Relaxed structures from a DFT study of Si on Rh's site at the 1/2⟨110⟩ 60° dislocation in Rh (Fm-3m)

They can include metastable forms and reference structures, such as a clean host or a free molecule. Learned potentials proposed many of the starting structures, and made any amorphous part.

The defect in the dipole's cell (Rh629Si), relaxed in PBEsol with the first 429 atoms held:
630
Lattice="40.6923 0 -0.6684 1.2043 26.2167 0.6924 0 0 8.0214" pbc="T T T"
Rh 19.523 1.009 -0.283
Rh 21.156 3.115 -0.21
Rh 19.806 7.525 -0.113
Rh 23.121 18.385 0.141
Rh 27.5 18.365 0.097
Rh 2.021 7.829 0.24
Rh 25.531 20.588 0.215
Rh 30.449 20.615 0.274
Rh 27.092 22.721 0.34
Rh 22.22 22.829 0.285
Rh 23.88 24.935 0.37
Rh 31.973 22.773 0.484
Rh 35.343 20.712 0.672
Rh 36.815 22.917 0.705
Rh 2.701 1.299 0.774
Rh 40.088 20.876 0.786
Rh 41.566 23.092 0.764
Rh 7.524 1.367 0.937
Rh 4.237 3.482 0.891
Rh 40.325 14.306 0.942
Rh 38.699 18.637 0.91
Rh 17.13 1.117 1.041
Rh 12.33 1.321 1.006
Rh 9.119 3.534 1.036
Rh 37.264 16.377 1.008
Rh 21.91 0.917 1.071
Rh 18.78 3.206 1.115
Rh 13.991 3.427 1.091
Rh 5.761 5.64 1.101
Rh 34.191 18.426 1.138
Rh 20.435 5.313 1.179
Rh 15.682 5.508 1.171
Rh 10.679 5.668 1.161
Rh 17.535 7.624 1.223
Rh 13.092 7.872 1.235
Rh 8.712 7.89 1.279
Rh 19.139 9.757 1.275
Rh 14.644 9.988 1.295
Rh 10.167 10.113 1.344
Rh 20.701 11.896 1.32
Rh 16.198 12.118 1.341
Rh 4.257 7.856 1.431
Rh 5.706 10.07 1.444
Rh 7.198 12.293 1.428
Rh 11.697 12.292 1.371
Rh 22.263 14.033 1.359
Rh 17.765 14.255 1.383
Rh 13.247 14.443 1.402
Rh 8.709 14.504 1.432
Rh 23.808 16.174 1.398
Rh 19.325 16.389 1.43
Rh 14.805 16.59 1.442
Rh 29.72 18.397 1.384
Rh 2.382 25.305 1.436
Rh 2.685 12.212 1.54
Rh 4.172 14.444 1.496
Rh 1.112 16.556 1.548
Rh 5.676 16.668 1.478
Rh 10.244 16.691 1.451
Rh 25.307 18.332 1.461
Rh 20.916 18.511 1.486
Rh 16.405 18.732 1.489
Rh 2.59 18.792 1.498
Rh 7.199 18.879 1.478
Rh 11.812 18.861 1.483
Rh 22.987 20.644 1.546
Rh 18.137 20.854 1.539
Rh 4.077 21.012 1.474
Rh 13.427 21.012 1.526
Rh 8.749 21.069 1.501
Rh 5.6 23.218 1.488
Rh 7.151 25.407 1.544
Rh 1.209 9.975 1.613
Rh 28.017 20.592 1.568
Rh 24.642 22.739 1.644
Rh 19.818 22.943 1.608
Rh 15.054 23.141 1.586
Rh 10.326 23.24 1.551
Rh 11.919 25.398 1.622
Rh 32.883 20.661 1.745
Rh 29.538 22.744 1.726
Rh 26.279 24.889 1.735
Rh 21.478 25.03 1.687
Rh 16.687 25.248 1.658
Rh 34.413 22.821 1.972
Rh 0.304 1.219 2.051
Rh 1.797 3.434 2.077
Rh 37.731 20.793 2.1
Rh 39.194 23.009 2.075
Rh 40.692 25.222 2.07
Rh 5.11 1.342 2.204
Rh 40.986 18.722 2.196
Rh 9.931 1.367 2.315
Rh 6.673 3.512 2.323
Rh 3.327 5.594 2.303
Rh 41.111 12.137 2.288
Rh 39.531 16.474 2.272
Rh 36.434 18.532 2.334
Rh 19.523 1.009 2.391
Rh 14.732 1.227 2.363
Rh 16.392 3.313 2.441
Rh 11.568 3.517 2.406
Rh 21.156 3.115 2.464
Rh 18.073 5.403 2.511
Rh 13.223 5.612 2.504
Rh 8.193 5.663 2.482
Rh 19.806 7.525 2.561
Rh 15.296 7.746 2.563
Rh 10.905 7.923 2.589
Rh 16.886 9.868 2.619
Rh 31.955 18.4 2.62
Rh 6.492 7.859 2.666
Rh 7.936 10.096 2.723
Rh 12.404 10.082 2.652
Rh 18.446 12.002 2.666
Rh 13.949 12.223 2.691
Rh 9.446 12.31 2.731
Rh 20.013 14.139 2.709
Rh 15.511 14.36 2.73
Rh 4.946 12.263 2.812
Rh 6.442 14.485 2.795
Rh 10.978 14.492 2.751
Rh 21.568 16.268 2.755
Rh 17.072 16.499 2.775
Rh 3.393 16.621 2.843
Rh 7.96 16.694 2.798
Rh 12.528 16.655 2.783
Rh 23.121 18.385 2.815
Rh 27.5 18.365 2.771
Rh 18.676 18.633 2.826
Rh 4.893 18.845 2.82
Rh 14.114 18.809 2.823
Rh 9.506 18.885 2.816
Rh 1.739 20.95 2.801
Rh 6.413 21.054 2.822
Rh 3.238 23.165 2.794
Rh 4.764 25.371 2.82
Rh 2.021 7.829 2.913
Rh 3.464 10.04 2.855
Rh 1.901 14.385 2.884
Rh 25.531 20.588 2.889
Rh 30.449 20.615 2.948
Rh 20.527 20.749 2.879
Rh 15.775 20.943 2.871
Rh 11.086 21.055 2.852
Rh 17.43 23.051 2.935
Rh 7.963 23.243 2.859
Rh 12.687 23.206 2.908
Rh 9.538 25.418 2.928
Rh 27.092 22.721 3.014
Rh 22.22 22.829 2.959
Rh 23.88 24.935 3.044
Rh 19.08 25.14 3.009
Rh 14.3 25.339 2.979
Rh 31.973 22.773 3.157
Rh 35.343 20.712 3.346
Rh 2.701 1.299 3.447
Rh 36.815 22.917 3.379
Rh 41.566 23.092 3.438
Rh 40.088 20.876 3.459
Rh 7.524 1.367 3.611
Rh 4.237 3.482 3.565
Rh 40.325 14.306 3.616
Rh 38.699 18.637 3.584
Rh 21.91 0.917 3.744
Rh 17.13 1.117 3.714
Rh 12.33 1.321 3.679
Rh 9.119 3.534 3.71
Rh 37.264 16.377 3.682
Rh 18.78 3.206 3.788
Rh 13.991 3.427 3.765
Rh 15.682 5.508 3.845
Rh 5.761 5.64 3.775
Rh 10.679 5.668 3.835
Rh 34.191 18.426 3.811
Rh 20.435 5.313 3.852
Rh 17.535 7.624 3.897
Rh 13.092 7.872 3.909
Rh 19.139 9.757 3.949
Rh 8.712 7.89 3.953
Rh 14.644 9.988 3.969
Rh 10.167 10.113 4.018
Rh 20.7 11.896 3.994
Rh 16.198 12.118 4.015
Rh 11.697 12.292 4.044
Rh 22.263 14.033 4.033
Rh 4.257 7.856 4.105
Rh 5.706 10.07 4.117
Rh 7.198 12.293 4.102
Rh 17.765 14.255 4.057
Rh 13.247 14.443 4.076
Rh 8.709 14.504 4.106
Rh 23.808 16.174 4.072
Rh 19.325 16.389 4.104
Rh 14.805 16.59 4.116
Rh 10.244 16.691 4.125
Rh 25.307 18.332 4.135
Rh 29.72 18.397 4.058
Rh 4.077 21.012 4.148
Rh 2.382 25.305 4.11
Rh 2.685 12.212 4.213
Rh 4.172 14.444 4.17
Rh 1.112 16.556 4.222
Rh 5.676 16.668 4.152
Rh 20.916 18.511 4.16
Rh 16.405 18.732 4.162
Rh 2.59 18.792 4.172
Rh 7.199 18.879 4.152
Rh 11.812 18.861 4.156
Rh 22.987 20.644 4.22
Rh 28.017 20.592 4.242
Rh 18.137 20.854 4.213
Rh 13.427 21.012 4.2
Rh 8.749 21.069 4.175
Rh 5.6 23.218 4.161
Rh 10.326 23.24 4.225
Rh 7.151 25.407 4.217
Rh 1.209 9.975 4.286
Rh 24.642 22.739 4.318
Rh 19.818 22.943 4.282
Rh 15.054 23.141 4.26
Rh 16.687 25.248 4.332
Rh 11.919 25.398 4.295
Rh 32.883 20.661 4.419
Rh 29.538 22.744 4.4
Rh 26.279 24.889 4.408
Rh 21.478 25.03 4.36
Rh 34.413 22.821 4.646
Rh 0.304 1.219 4.725
Rh 39.194 23.009 4.749
Rh 40.692 25.222 4.744
Rh 1.797 3.434 4.751
Rh 37.731 20.793 4.774
Rh 5.11 1.342 4.877
Rh 39.531 16.474 4.946
Rh 40.986 18.722 4.87
Rh 14.732 1.227 5.036
Rh 9.931 1.367 4.989
Rh 6.672 3.512 4.996
Rh 3.327 5.594 4.977
Rh 41.111 12.137 4.962
Rh 36.434 18.532 5.008
Rh 19.523 1.009 5.065
Rh 21.156 3.115 5.138
Rh 16.392 3.313 5.115
Rh 11.568 3.517 5.079
Rh 18.073 5.403 5.184
Rh 13.223 5.612 5.177
Rh 8.193 5.663 5.156
Rh 19.806 7.525 5.234
Rh 15.296 7.746 5.237
Rh 6.492 7.859 5.34
Rh 10.905 7.923 5.263
Rh 16.886 9.868 5.293
Rh 12.404 10.082 5.325
Rh 18.446 12.002 5.34
Rh 31.955 18.4 5.294
Rh 7.936 10.096 5.397
Rh 13.949 12.223 5.365
Rh 9.446 12.31 5.404
Rh 20.013 14.139 5.382
Rh 15.511 14.36 5.403
Rh 10.978 14.492 5.425
Rh 21.568 16.268 5.429
Rh 17.072 16.499 5.448
Rh 27.5 18.365 5.445
Rh 3.464 10.04 5.529
Rh 4.946 12.263 5.486
Rh 6.442 14.485 5.469
Rh 3.393 16.621 5.517
Rh 7.96 16.694 5.472
Rh 12.528 16.655 5.456
Rh 23.121 18.385 5.488
Rh 18.676 18.633 5.5
Rh 4.893 18.845 5.494
Rh 14.114 18.809 5.497
Rh 9.506 18.885 5.49
Rh 1.739 20.95 5.475
Rh 15.775 20.943 5.544
Rh 6.413 21.054 5.496
Rh 11.086 21.055 5.526
Rh 3.238 23.165 5.468
Rh 7.963 23.243 5.533
Rh 4.764 25.371 5.494
Rh 2.021 7.829 5.587
Rh 1.901 14.385 5.557
Rh 25.531 20.588 5.563
Rh 30.449 20.615 5.622
Rh 20.527 20.749 5.552
Rh 22.22 22.829 5.633
Rh 17.43 23.051 5.608
Rh 12.687 23.206 5.582
Rh 9.538 25.418 5.602
Rh 27.091 22.721 5.688
Rh 23.88 24.935 5.718
Rh 19.08 25.14 5.682
Rh 14.3 25.339 5.653
Rh 31.973 22.773 5.831
Rh 35.343 20.712 6.02
Rh 2.701 1.299 6.121
Rh 40.088 20.876 6.133
Rh 36.815 22.917 6.052
Rh 41.566 23.092 6.112
Rh 4.237 3.482 6.239
Rh 7.524 1.367 6.284
Rh 40.325 14.306 6.29
Rh 38.699 18.637 6.258
Rh 21.91 0.917 6.418
Rh 17.13 1.117 6.388
Rh 12.33 1.321 6.353
Rh 13.991 3.427 6.438
Rh 9.119 3.534 6.383
Rh 5.761 5.64 6.449
Rh 37.264 16.377 6.356
Rh 18.78 3.206 6.462
Rh 20.435 5.313 6.526
Rh 15.682 5.508 6.518
Rh 10.679 5.668 6.509
Rh 34.191 18.426 6.485
Rh 17.535 7.624 6.571
Rh 8.712 7.89 6.627
Rh 13.092 7.872 6.583
Rh 19.139 9.757 6.622
Rh 14.644 9.988 6.643
Rh 10.167 10.113 6.691
Rh 20.701 11.896 6.667
Rh 16.198 12.118 6.689
Rh 11.697 12.292 6.718
Rh 22.263 14.033 6.706
Rh 17.765 14.255 6.731
Rh 23.808 16.174 6.746
Rh 29.72 18.397 6.731
Rh 4.257 7.856 6.778
Rh 5.706 10.071 6.791
Rh 7.198 12.293 6.775
Rh 4.172 14.444 6.843
Rh 13.247 14.443 6.75
Rh 8.709 14.504 6.78
Rh 19.325 16.389 6.778
Rh 14.805 16.59 6.79
Rh 5.676 16.668 6.826
Rh 10.244 16.691 6.799
Rh 25.307 18.332 6.808
Rh 20.916 18.511 6.834
Rh 16.405 18.732 6.836
Rh 2.59 18.792 6.846
Rh 7.199 18.879 6.826
Rh 11.812 18.861 6.83
Rh 4.077 21.012 6.821
Rh 8.749 21.069 6.848
Rh 5.6 23.218 6.835
Rh 2.382 25.305 6.784
Rh 2.685 12.212 6.887
Rh 1.112 16.556 6.895
Rh 22.987 20.644 6.893
Rh 28.017 20.592 6.915
Rh 18.137 20.854 6.886
Rh 13.427 21.012 6.874
Rh 15.054 23.141 6.934
Rh 10.326 23.24 6.898
Rh 7.151 25.407 6.891
Rh 1.209 9.975 6.96
Rh 24.642 22.739 6.991
Rh 19.818 22.943 6.956
Rh 21.478 25.03 7.035
Rh 16.687 25.248 7.006
Rh 11.919 25.398 6.969
Rh 32.883 20.661 7.092
Rh 29.538 22.743 7.074
Rh 26.279 24.889 7.082
Rh 34.413 22.821 7.319
Rh 0.304 1.219 7.398
Rh 1.797 3.434 7.424
Rh 37.731 20.793 7.447
Rh 39.194 23.009 7.422
Rh 40.692 25.222 7.417
Rh 40.986 18.722 7.544
Rh 5.11 1.342 7.551
Rh 41.111 12.137 7.635
Rh 39.531 16.474 7.62
Rh 14.732 1.227 7.71
Rh 9.931 1.367 7.662
Rh 6.672 3.512 7.67
Rh 3.327 5.594 7.651
Rh 36.434 18.532 7.681
Rh 16.392 3.313 7.788
Rh 11.568 3.517 7.753
Rh 8.193 5.663 7.829
Rh 18.073 5.403 7.858
Rh 13.223 5.612 7.851
Rh 15.296 7.746 7.911
Rh 10.905 7.924 7.936
Rh 6.492 7.859 8.014
Rh 16.886 9.868 7.967
Rh 12.404 10.082 7.999
Rh 18.446 12.002 8.014
Rh 13.949 12.223 8.038
Rh 31.955 18.4 7.967
Rh 7.936 10.096 8.07
Rh 9.446 12.31 8.078
Rh 20.013 14.139 8.057
Rh 15.511 14.36 8.078
Rh 6.442 14.485 8.143
Rh 10.978 14.492 8.1
Rh 21.568 16.268 8.102
Rh 17.072 16.499 8.123
Rh 7.96 16.694 8.146
Rh 12.528 16.655 8.131
Rh 1.739 20.95 8.149
Rh 3.238 23.165 8.142
Rh 3.464 10.04 8.202
Rh 4.946 12.263 8.16
Rh 1.901 14.385 8.232
Rh 3.393 16.621 8.191
Rh 18.676 18.633 8.174
Rh 4.893 18.845 8.168
Rh 14.114 18.809 8.171
Rh 9.506 18.885 8.164
Rh 20.527 20.749 8.227
Rh 15.775 20.943 8.219
Rh 6.413 21.054 8.171
Rh 11.086 21.055 8.2
Rh 7.963 23.243 8.207
Rh 4.764 25.371 8.168
Rh 17.43 23.051 8.283
Rh 12.687 23.206 8.256
Rh 14.3 25.339 8.327
Rh 9.538 25.418 8.276
Rh 19.08 25.14 8.357
Rh 39.639 9.878 -0.3
Rh 29.059 0.848 -0.169
Rh 24.291 0.858 -0.246
Rh 25.883 3.016 -0.176
Rh 22.784 5.244 -0.15
Rh 38.204 7.617 -0.202
Rh 35.098 9.697 -0.171
Rh 36.58 11.949 -0.235
Rh 33.526 14.044 -0.164
Rh 33.828 0.949 -0.06
Rh 30.612 3.039 -0.109
Rh 35.333 3.165 -0.058
Rh 27.464 5.189 -0.123
Rh 32.126 5.26 -0.084
Rh 36.811 5.381 -0.079
Rh 24.398 7.395 -0.106
Rh 29.034 7.377 -0.086
Rh 33.604 7.464 -0.11
Rh 25.97 9.562 -0.076
Rh 30.54 9.571 -0.09
Rh 21.407 9.666 -0.067
Rh 27.505 11.748 -0.057
Rh 32.037 11.808 -0.118
Rh 29.014 13.963 -0.051
Rh 38.6 1.124 0.006
Rh 40.088 3.338 0.003
Rh 22.964 11.813 -0.027
Rh 24.515 13.964 0.006
Rh 26.046 16.141 0.032
Rh 28.685 24.889 0.439
Rh 33.508 24.955 0.602
Rh 0.866 5.543 0.702
Rh 38.301 25.131 0.701
Rh 40.469 7.723 1.048
Rh 38.845 12.043 1.031
Rh 26.677 0.842 1.122
Rh 23.523 3.05 1.141
Rh 37.371 9.779 1.109
Rh 35.79 14.113 1.095
Rh 31.446 0.887 1.229
Rh 28.243 3.009 1.19
Rh 25.128 5.202 1.197
Rh 29.809 5.215 1.229
Rh 34.47 5.306 1.248
Rh 22.098 7.447 1.226
Rh 26.708 7.369 1.234
Si 31.314 7.402 1.229
Rh 35.914 7.535 1.185
Rh 32.81 9.623 1.206
Rh 34.313 11.875 1.165
Rh 31.266 13.988 1.237
Rh 32.747 16.215 1.195
Rh 36.21 1.034 1.311
Rh 32.968 3.091 1.255
Rh 37.707 3.247 1.306
Rh 39.171 5.462 1.282
Rh 23.685 9.6 1.267
Rh 28.252 9.561 1.252
Rh 25.235 11.763 1.298
Rh 29.771 11.768 1.255
Rh 26.766 13.944 1.32
Rh 28.276 16.159 1.327
Rh 31.099 24.913 1.846
Rh 35.905 25.036 1.998
Rh 24.291 0.858 2.427
Rh 39.639 9.878 2.373
Rh 36.58 11.948 2.441
Rh 38.058 14.212 2.351
Rh 35.003 16.279 2.437
Rh 29.059 0.848 2.506
Rh 25.883 3.016 2.499
Rh 22.784 5.243 2.523
Rh 27.464 5.189 2.547
Rh 33.596 7.464 2.533
Rh 38.204 7.618 2.471
Rh 35.097 9.697 2.499
Rh 33.526 14.043 2.511
Rh 33.828 0.949 2.613
Rh 30.611 3.038 2.56
Rh 35.333 3.165 2.617
Rh 32.126 5.255 2.564
Rh 36.811 5.381 2.596
Rh 24.398 7.395 2.566
Rh 29.03 7.376 2.56
Rh 25.97 9.562 2.598
Rh 30.541 9.568 2.556
Rh 21.407 9.666 2.607
Rh 27.505 11.748 2.618
Rh 22.964 11.813 2.647
Rh 32.038 11.809 2.552
Rh 29.014 13.962 2.622
Rh 30.506 16.184 2.606
Rh 38.6 1.124 2.68
Rh 40.088 3.338 2.677
Rh 24.514 13.964 2.68
Rh 26.046 16.141 2.706
Rh 28.685 24.888 3.112
Rh 33.508 24.955 3.275
Rh 0.866 5.544 3.376
Rh 38.301 25.131 3.374
Rh 40.467 7.723 3.723
Rh 38.846 12.044 3.705
Rh 26.673 0.838 3.796
Rh 23.522 3.049 3.815
Rh 37.373 9.782 3.782
Rh 34.309 11.867 3.838
Rh 35.793 14.117 3.769
Rh 31.444 0.884 3.902
Rh 28.249 3.015 3.862
Rh 32.974 3.088 3.93
Rh 25.124 5.199 3.87
Rh 29.799 5.204 3.904
Rh 34.464 5.309 3.924
Rh 22.1 7.447 3.902
Rh 26.703 7.371 3.909
Rh 31.317 7.41 3.872
Rh 35.918 7.532 3.857
Rh 23.684 9.601 3.941
Rh 28.257 9.557 3.928
Rh 32.815 9.631 3.881
Rh 29.769 11.773 3.93
Rh 31.268 13.993 3.911
Rh 32.747 16.215 3.869
Rh 36.211 1.034 3.985
Rh 37.708 3.247 3.979
Rh 39.172 5.462 3.955
Rh 25.234 11.763 3.971
Rh 26.765 13.944 3.993
Rh 28.276 16.156 4.002
Rh 31.099 24.912 4.519
Rh 35.904 25.038 4.674
Rh 39.639 9.878 5.047
Rh 38.059 14.212 5.025
Rh 24.291 0.858 5.101
Rh 38.194 7.618 5.146
Rh 36.578 11.948 5.114
Rh 35.003 16.279 5.112
Rh 29.059 0.849 5.18
Rh 25.885 3.016 5.172
Rh 30.614 3.041 5.236
Rh 22.784 5.244 5.197
Rh 27.464 5.191 5.223
Rh 24.409 7.395 5.241
Rh 29.017 7.38 5.246
Rh 33.614 7.46 5.224
Rh 30.534 9.581 5.245
Rh 35.096 9.694 5.175
Rh 32.036 11.807 5.228
Rh 33.527 14.041 5.184
Rh 33.823 0.959 5.287
Rh 35.339 3.165 5.29
Rh 32.135 5.249 5.25
Rh 36.815 5.377 5.269
Rh 25.968 9.567 5.272
Rh 21.407 9.667 5.281
Rh 27.501 11.749 5.292
Rh 22.964 11.813 5.321
Rh 29.017 13.952 5.296
Rh 30.507 16.184 5.28
Rh 38.6 1.124 5.354
Rh 40.088 3.338 5.35
Rh 24.514 13.964 5.353
Rh 26.045 16.141 5.38
Rh 28.685 24.888 5.786
Rh 33.509 24.956 5.949
Rh 38.302 25.131 6.048
Rh 0.867 5.543 6.05
Rh 40.466 7.723 6.394
Rh 38.845 12.043 6.378
Rh 35.793 14.117 6.442
Rh 26.672 0.838 6.468
Rh 23.523 3.049 6.489
Rh 28.249 3.015 6.54
Rh 25.124 5.199 6.546
Rh 35.919 7.533 6.53
Rh 37.373 9.783 6.457
Rh 34.309 11.868 6.515
Rh 32.747 16.215 6.543
Rh 31.444 0.884 6.577
Rh 32.973 3.088 6.602
Rh 29.8 5.205 6.574
Rh 34.464 5.309 6.592
Rh 39.172 5.461 6.63
Rh 22.1 7.447 6.572
Rh 26.703 7.371 6.582
Rh 31.318 7.41 6.608
Rh 23.684 9.601 6.614
Rh 28.257 9.557 6.596
Rh 32.815 9.631 6.552
Rh 25.234 11.763 6.647
Rh 29.769 11.773 6.601
Rh 31.267 13.993 6.586
Rh 36.211 1.034 6.659
Rh 37.708 3.247 6.654
Rh 26.765 13.944 6.667
Rh 28.277 16.156 6.672
Rh 31.099 24.912 7.193
Rh 35.904 25.037 7.344
Rh 38.058 14.212 7.699
Rh 35.003 16.279 7.786
Rh 30.507 16.184 7.954

The defect in the perfect supercell (Rh242Si), relaxed in PBEsol with the first 39 atoms held:
243
Lattice="20.8401 0 1.3369 11.5778 19.6482 1.3369 0 0 8.0214" pbc="T T T"
Rh 6.947 6.549 1.337
Rh 8.49 8.733 1.337
Rh 7.719 4.366 2.674
Rh 9.262 6.549 2.674
Rh 6.175 8.733 2.674
Rh 10.806 8.733 2.674
Rh 16.981 10.916 2.674
Rh 21.612 10.916 2.674
Rh 18.525 13.099 2.674
Rh 20.068 15.282 2.674
Rh 6.947 6.549 4.011
Rh 8.49 8.733 4.011
Rh 19.296 10.916 4.011
Rh 23.928 10.916 4.011
Rh 20.84 13.099 4.011
Rh 7.719 4.366 5.348
Rh 9.262 6.549 5.348
Rh 6.175 8.733 5.348
Rh 10.806 8.733 5.348
Rh 16.981 10.916 5.348
Rh 21.612 10.916 5.348
Rh 18.525 13.099 5.348
Rh 20.068 15.282 5.348
Rh 6.947 6.549 6.685
Rh 8.49 8.733 6.685
Rh 19.296 10.916 6.685
Rh 23.928 10.916 6.685
Rh 20.84 13.099 6.685
Rh 7.719 4.366 8.021
Rh 9.262 6.549 8.021
Rh 6.175 8.733 8.021
Rh 10.806 8.733 8.021
Rh 16.981 10.916 8.021
Rh 21.612 10.916 8.021
Rh 18.525 13.099 8.021
Rh 20.068 15.282 8.021
Rh 19.296 10.916 9.358
Rh 23.928 10.916 9.358
Rh 20.84 13.099 9.358
Rh 2.319 0.001 1.339
Rh 6.944 0 1.339
Rh 11.577 0 1.337
Rh 16.223 0.002 1.323
Rh 3.86 2.186 1.337
Rh 8.491 2.182 1.337
Rh 13.124 2.182 1.337
Rh 17.757 2.168 1.326
Rh 5.403 4.367 1.337
Rh 10.034 4.366 1.338
Rh 14.668 4.365 1.339
Rh 11.578 6.549 1.337
Rh 16.209 6.55 1.337
Rh 13.122 8.733 1.337
Rh 10.034 10.916 1.337
Rh 14.664 10.917 1.337
Rh 11.578 13.099 1.337
Rh 13.118 15.285 1.338
Rh 18.525 0.002 2.638
Rh 4.621 0.001 2.675
Rh 9.264 -0.001 2.675
Rh 13.891 0.001 2.675
Rh 1.541 2.179 2.674
Rh 6.175 2.183 2.674
Rh 10.806 2.184 2.674
Rh 15.442 2.179 2.678
Rh 20.066 2.18 2.676
Rh 3.086 4.366 2.675
Rh 12.35 4.366 2.674
Rh 16.98 4.369 2.675
Rh 21.61 4.364 2.673
Rh 4.631 6.55 2.674
Rh 23.156 6.55 2.675
Rh 13.892 6.55 2.674
Rh 18.526 6.55 2.673
Rh 15.438 8.73 2.676
Rh 20.068 8.733 2.674
Rh 24.7 8.733 2.674
Rh 7.718 10.916 2.674
Rh 12.349 10.92 2.676
Rh 26.243 10.916 2.674
Rh 9.26 13.099 2.673
Rh 13.894 13.099 2.674
Rh 23.156 13.099 2.674
Rh 27.788 13.099 2.675
Rh 10.806 15.281 2.674
Rh 15.437 15.283 2.673
Rh 24.698 15.282 2.675
Rh 29.332 15.286 2.672
Rh 12.344 17.47 2.678
Rh 16.98 17.465 2.675
Rh 21.612 17.465 2.674
Rh 26.245 17.469 2.672
Rh 30.868 17.482 2.662
Rh 2.318 0.001 4.011
Rh 6.946 0.001 4.01
Rh 11.589 0 4.01
Rh 16.214 0.004 4.01
Rh 3.86 2.186 4.012
Rh 8.49 2.183 4.01
Rh 13.122 2.186 4.011
Rh 17.751 2.176 4.012
Rh 5.404 4.367 4.011
Rh 10.035 4.367 4.011
Rh 14.663 4.366 4.011
Rh 19.293 4.363 4.011
Rh 16.212 6.539 4.011
Rh 20.84 6.549 4.011
Rh 11.577 6.551 4.011
Rh 13.12 8.735 4.011
Rh 17.753 8.732 4.011
Rh 22.384 8.733 4.011
Rh 10.034 10.918 4.011
Rh 14.666 10.914 4.011
Rh 11.574 13.111 4.011
Rh 16.209 13.098 4.011
Rh 25.471 13.099 4.012
Rh 13.124 15.284 4.011
Rh 17.752 15.282 4.011
Rh 22.383 15.282 4.011
Rh 27.017 15.286 4.009
Rh 14.665 17.463 4.011
Rh 19.297 17.465 4.012
Rh 23.927 17.463 4.011
Rh 28.561 17.47 4.013
Rh 4.633 0.001 5.348
Rh 9.265 0 5.347
Rh 13.89 0 5.347
Rh 6.175 2.184 5.348
Rh 10.807 2.184 5.348
Rh 15.442 2.18 5.345
Rh 20.066 2.18 5.346
Rh 3.089 4.367 5.348
Rh 12.35 4.367 5.349
Rh 16.98 4.369 5.348
Rh 4.631 6.55 5.348
Rh 23.156 6.55 5.347
Rh 13.893 6.55 5.348
Rh 18.527 6.551 5.349
Rh 15.438 8.73 5.346
Rh 20.069 8.733 5.348
Rh 24.7 8.733 5.348
Rh 7.718 10.916 5.348
Rh 12.349 10.92 5.346
Rh 26.243 10.916 5.348
Rh 9.261 13.1 5.349
Rh 13.894 13.099 5.348
Rh 23.156 13.099 5.348
Rh 27.787 13.101 5.348
Rh 10.807 15.281 5.347
Rh 15.437 15.283 5.349
Rh 24.701 15.283 5.348
Rh 29.334 15.287 5.348
Rh 12.345 17.471 5.345
Rh 16.981 17.465 5.348
Rh 21.612 17.465 5.348
Rh 26.246 17.47 5.348
Rh 30.876 17.474 5.347
Rh 32.413 19.646 5.35
Rh 18.524 0 5.386
Rh 1.542 2.181 5.351
Rh 21.61 4.364 5.35
Rh 2.315 0.003 6.686
Rh 6.946 0 6.685
Rh 11.577 0 6.685
Rh 16.221 0.002 6.696
Rh 20.826 0 6.699
Rh 3.857 2.183 6.685
Rh 8.491 2.182 6.684
Rh 13.125 2.182 6.684
Rh 17.758 2.169 6.697
Rh 5.403 4.367 6.685
Rh 10.034 4.366 6.685
Rh 14.668 4.365 6.684
Rh 19.295 4.364 6.688
Rh 11.578 6.549 6.685
Rh 16.209 6.551 6.686
Rh 20.839 6.551 6.684
Rh 13.122 8.732 6.685
Rh 17.753 8.733 6.685
Rh 22.384 8.733 6.685
Rh 10.034 10.916 6.685
Rh 14.665 10.917 6.685
Rh 11.578 13.1 6.686
Rh 16.209 13.1 6.685
Rh 25.471 13.1 6.684
Rh 13.119 15.285 6.684
Rh 17.752 15.283 6.684
Rh 22.384 15.282 6.685
Rh 27.017 15.286 6.686
Rh 14.662 17.468 6.685
Rh 19.296 17.467 6.685
Rh 23.927 17.463 6.686
Rh 28.561 17.471 6.683
Rh 4.632 0.001 8.022
Rh 9.263 0 8.021
Rh 13.893 -0.001 8.022
Si 18.524 0.001 8.022
Rh 1.542 2.183 8.02
Rh 6.175 2.184 8.021
Rh 10.807 2.183 8.022
Rh 15.437 2.185 8.022
Rh 20.056 2.166 8.021
Rh 3.089 4.367 8.023
Rh 12.351 4.366 8.022
Rh 16.983 4.365 8.022
Rh 21.614 4.37 8.022
Rh 13.894 6.549 8.022
Rh 18.525 6.546 8.022
Rh 23.152 6.545 8.022
Rh 4.631 6.55 8.022
Rh 15.438 8.732 8.022
Rh 20.068 8.733 8.021
Rh 24.698 8.731 8.022
Rh 7.719 10.917 8.022
Rh 12.349 10.917 8.022
Rh 26.244 10.917 8.022
Rh 9.262 13.103 8.022
Rh 13.893 13.1 8.022
Rh 23.156 13.098 8.022
Rh 27.788 13.099 8.021
Rh 10.804 15.285 8.021
Rh 15.436 15.283 8.022
Rh 24.698 15.283 8.021
Rh 29.332 15.286 8.024
Rh 12.35 17.466 8.022
Rh 16.98 17.466 8.022
Rh 21.612 17.465 8.022
Rh 26.245 17.467 8.024
Rh 30.87 17.482 8.034
Rh 20.828 0 9.348
Rh 19.295 4.364 9.357
Rh 20.839 6.551 9.36
Rh 17.753 8.733 9.358
Rh 22.383 8.732 9.359
Rh 16.209 13.1 9.359
Rh 25.475 13.104 9.359
Rh 17.753 15.283 9.358
Rh 22.384 15.282 9.358
Rh 27.013 15.279 9.358
Rh 14.662 17.468 9.36
Rh 19.296 17.466 9.359
Rh 23.93 17.466 9.359
Rh 28.57 17.484 9.359
